Relaxed structures: Cs3TeF

In Cs3TeF, a fraction x of the Te atoms was replaced by S. Every composition used one cell of 10 atoms with 2 of these sites, and the atoms and the lattice relaxed.

Cs3SF (Pm-3m), relaxed in PBE:
{"group": "Pm-3m", "cell": {"a": 5.724}, "sites": [["Cs", "3d", 0, 0, 0.5], ["F", "1a", 0, 0, 0], ["S", "1b", 0.5, 0.5, 0.5]]}
